Relaxed structures: Fm-3m SrS(100) on I41/amd Mg2NF(001)

5 cells of SrS(100) on 5 of Mg2NF(001), with [03-1] along [120]; the film is strained by −2.4% and −2.4% in the plane and +1.0% along its normal. The learned potential PET-MAD placed the film on the substrate, for up to three pairs of terminations. DFT then relaxed up to 6 Å on each side of the interface, with the rest of the substrate held and the rest of the film rigid, and the same atoms of each slab alone.

The interface (40 F, 80 Mg, 40 N, 30 S and 30 Sr atoms), relaxed in r2SCAN+rVV10:
220
Lattice="4.1561 8.3123 0 -8.3123 4.1561 0 0 0 50.4" pbc="T T F"
Mg -2.082 2.078 7.225
Mg -6.238 6.234 7.225
Mg -2.082 6.234 7.225
Mg 2.074 6.234 7.225
Mg -2.082 10.39 7.225
F -0.002 2.078 7.287
F -4.158 6.234 7.287
F -0.002 6.234 7.287
F -4.158 10.39 7.287
F -0.002 10.39 7.287
N -6.238 4.156 7.555
N -2.082 4.156 7.555
N 2.074 4.156 7.555
N -2.082 8.312 7.555
N 2.074 8.312 7.555
Mg -4.159 4.154 7.813
Mg -0.003 4.154 7.813
Mg -4.159 8.31 7.813
Mg -0.003 8.31 7.813
Mg 4.153 8.31 7.813
Mg -6.236 4.155 9.652
Mg -2.08 4.155 9.652
Mg 2.076 4.155 9.652
Mg -2.08 8.312 9.652
Mg 2.076 8.312 9.652
N -4.158 4.156 10.028
N -0.002 4.156 10.028
N -4.158 8.312 10.028
N -0.001 8.312 10.028
N 4.155 8.312 10.028
F -2.08 2.076 10.085
F -6.236 6.233 10.085
F -2.079 6.233 10.085
F 2.077 6.233 10.085
F -2.08 10.389 10.085
Mg -0.002 2.077 10.417
Mg -4.158 6.234 10.417
Mg -0.002 6.233 10.417
Mg -4.158 10.39 10.417
Mg -0.002 10.39 10.417
Mg 0 0 12.159
Mg -4.156 4.156 12.159
Mg 0 4.156 12.159
Mg -4.156 8.312 12.159
Mg 0 8.312 12.159
N -4.156 2.078 12.528
N 0 2.078 12.528
F -6.234 4.156 12.528
F -2.078 4.156 12.528
F 2.078 4.156 12.528
N -4.156 6.234 12.528
N 0 6.234 12.528
F -2.078 8.312 12.528
F 2.078 8.312 12.528
N -4.156 10.39 12.528
Mg -2.078 2.078 12.897
Mg -6.234 6.234 12.897
Mg -2.078 6.234 12.897
Mg 2.078 6.234 12.897
Mg -2.078 10.39 12.897
Mg -4.156 2.078 14.656
Mg 0 2.078 14.656
Mg -4.156 6.234 14.656
Mg 0 6.234 14.656
Mg -4.156 10.39 14.656
F 0 0 15.025
N -2.078 2.078 15.025
F -4.156 4.156 15.025
F 0 4.156 15.025
N -6.234 6.234 15.025
N -2.078 6.234 15.025
N 2.078 6.234 15.025
F -4.156 8.312 15.025
F 0 8.312 15.025
N -2.078 10.39 15.025
Mg -6.234 4.156 15.393
Mg -2.078 4.156 15.393
Mg 2.078 4.156 15.393
Mg -2.078 8.312 15.393
Mg 2.078 8.312 15.393
Mg -2.078 2.078 17.153
Mg -6.234 6.234 17.153
Mg -2.078 6.234 17.153
Mg 2.078 6.234 17.153
Mg -2.078 10.39 17.153
F -4.156 2.078 17.521
F 0 2.078 17.521
N -6.234 4.156 17.521
N -2.078 4.156 17.521
N 2.078 4.156 17.521
F -4.156 6.234 17.521
F 0 6.234 17.521
N -2.078 8.312 17.521
N 2.078 8.312 17.521
F -4.156 10.39 17.521
Mg 0 0 17.89
Mg -4.156 4.156 17.89
Mg 0 4.156 17.89
Mg -4.156 8.312 17.89
Mg 0 8.312 17.89
Mg -6.234 4.156 19.649
Mg -2.078 4.156 19.649
Mg 2.078 4.156 19.649
Mg -2.078 8.312 19.649
Mg 2.078 8.312 19.649
N 0 0 20.018
F -2.078 2.078 20.018
N -4.156 4.156 20.018
N 0 4.156 20.018
F -6.234 6.234 20.018
F -2.078 6.234 20.018
F 2.078 6.234 20.018
N -4.156 8.312 20.018
N 0 8.312 20.018
F -2.078 10.39 20.018
Mg -4.156 2.078 20.387
Mg 0 2.078 20.387
Mg -4.156 6.234 20.387
Mg 0 6.234 20.387
Mg -4.156 10.39 20.387
Mg -0.029 0.027 22.134
Mg 0.029 4.13 22.133
Mg -4.157 4.157 22.115
Mg -4.208 8.3 22.176
Mg 0.051 8.326 22.176
N -4.133 2.107 22.517
F -2.066 4.138 22.451
F -6.247 4.176 22.452
N -4.181 6.206 22.518
N 0.013 6.207 22.487
N -4.169 10.418 22.487
N 0 2.079 22.592
F -6.231 8.29 22.554
F -2.078 8.313 22.608
F 2.074 8.337 22.553
Mg -2.072 6.142 22.794
Mg -2.085 10.484 22.794
Mg 2.078 6.235 22.869
Mg -2.018 2.116 23.031
Mg -6.295 6.199 23.033
Mg -4.187 2.124 24.637
Mg -4.126 6.191 24.639
Mg 0.013 6.211 24.623
Mg -4.17 10.416 24.625
F -4.157 8.3 24.686
Mg -2.078 8.313 24.69
F 0 8.327 24.678
N -2.052 6.279 24.888
N -2.105 10.346 24.888
N 2.078 6.236 24.982
N -2.15 2.132 25.23
F -4.157 4.157 25.163
N -6.165 6.183 25.233
Mg -0.001 2.08 25.251
Mg -6.202 3.99 25.546
Mg -2.112 4.323 25.542
Mg 1.892 8.276 25.464
Mg -6.05 8.353 25.468
F 0.028 4.228 25.62
F -4.187 12.402 25.621
Sr -2.885 2.423 28.03
Sr -5.443 5.901 28.029
S 0.841 7.904 27.972
Sr -2.087 8.319 27.962
S -5.014 8.734 27.975
S -5.818 3.024 28.067
Sr 0.373 5.006 28.115
S -2.511 5.3 28.066
Sr -4.546 11.633 28.116
S -0.008 2.085 28.187
S -2.089 8.32 30.983
Sr -0.011 2.086 31.099
S -2.925 2.483 31.096
Sr -5.818 2.936 31.061
S 0.408 5.012 31.086
Sr -2.517 5.391 31.06
S -5.409 5.843 31.097
S 3.725 7.471 31.087
Sr 0.819 7.913 31.068
Sr -4.997 8.725 31.068
S -0.011 2.086 34.102
Sr -2.921 2.501 34.102
S -5.83 2.917 34.102
Sr 0.404 4.995 34.102
S -2.505 5.41 34.102
Sr -5.414 5.826 34.102
Sr 3.729 7.489 34.102
S 0.82 7.904 34.102
Sr -2.089 8.32 34.102
S -4.999 8.735 34.102
Sr -0.011 2.086 37.144
S -2.921 2.501 37.144
Sr -5.83 2.917 37.144
S 0.404 4.995 37.144
Sr -2.505 5.41 37.144
S -5.414 5.826 37.144
S 3.729 7.489 37.144
Sr 0.82 7.904 37.144
S -2.089 8.32 37.144
Sr -4.999 8.735 37.144
S -0.006 2.089 40.17
Sr -2.916 2.503 40.188
S -5.824 2.92 40.17
Sr 0.409 4.996 40.188
S -2.5 5.414 40.17
Sr -5.409 5.828 40.188
Sr 3.734 7.49 40.188
S 0.825 7.907 40.17
Sr -2.084 8.321 40.188
S -4.993 8.739 40.17
Sr -0.005 2.086 43.156
S -2.914 2.503 43.2
Sr -5.824 2.917 43.156
S 0.411 4.996 43.2
Sr -2.499 5.411 43.156
S -5.408 5.828 43.2
S 3.736 7.49 43.2
Sr 0.826 7.904 43.156
S -2.083 8.321 43.2
Sr -4.992 8.736 43.156

The strained slab of Fm-3m SrS(100) alone (30 S and 30 Sr atoms), relaxed in r2SCAN+rVV10:
60
Lattice="4.1561 8.3123 0 -8.3123 4.1561 0 0 0 28.8" pbc="T T F"
S -0.014 2.087 6.822
S -5.829 2.919 6.824
S -2.504 5.413 6.821
S 0.822 7.905 6.821
S -4.999 8.738 6.822
Sr -2.921 2.501 6.868
Sr 0.404 4.995 6.867
Sr -5.415 5.827 6.867
Sr 3.729 7.489 6.868
Sr -2.09 8.32 6.868
Sr -0.014 2.088 9.837
Sr -5.833 2.919 9.835
Sr -2.507 5.412 9.834
Sr 0.816 7.905 9.835
Sr -5.001 8.737 9.836
S -2.924 2.504 9.854
S 0.4 4.997 9.854
S -5.417 5.828 9.855
S 3.726 7.491 9.855
S -2.093 8.323 9.855
S -0.018 2.087 12.881
Sr -2.927 2.502 12.881
S -5.836 2.918 12.881
Sr 0.398 4.996 12.881
S -2.511 5.411 12.881
Sr -5.421 5.827 12.881
Sr 3.723 7.489 12.881
S 0.813 7.905 12.881
Sr -2.096 8.321 12.881
S -5.005 8.736 12.881
Sr -0.018 2.087 15.923
S -2.927 2.502 15.923
Sr -5.836 2.918 15.923
S 0.398 4.996 15.923
Sr -2.511 5.411 15.923
S -5.421 5.827 15.923
S 3.723 7.489 15.923
Sr 0.813 7.905 15.923
S -2.096 8.321 15.923
Sr -5.005 8.736 15.923
S -0.012 2.09 18.949
S -5.831 2.921 18.949
S -2.506 5.415 18.949
S 0.819 7.909 18.949
S -5 8.74 18.949
Sr -2.922 2.504 18.967
Sr 0.403 4.997 18.967
Sr -5.416 5.829 18.967
Sr 3.727 7.491 18.967
Sr -2.091 8.322 18.967
Sr -0.012 2.087 21.935
Sr -5.83 2.918 21.935
Sr -2.506 5.412 21.935
Sr 0.819 7.905 21.935
Sr -4.999 8.737 21.935
S -2.921 2.504 21.979
S 0.404 4.997 21.979
S -5.414 5.829 21.979
S 3.729 7.491 21.979
S -2.089 8.322 21.979
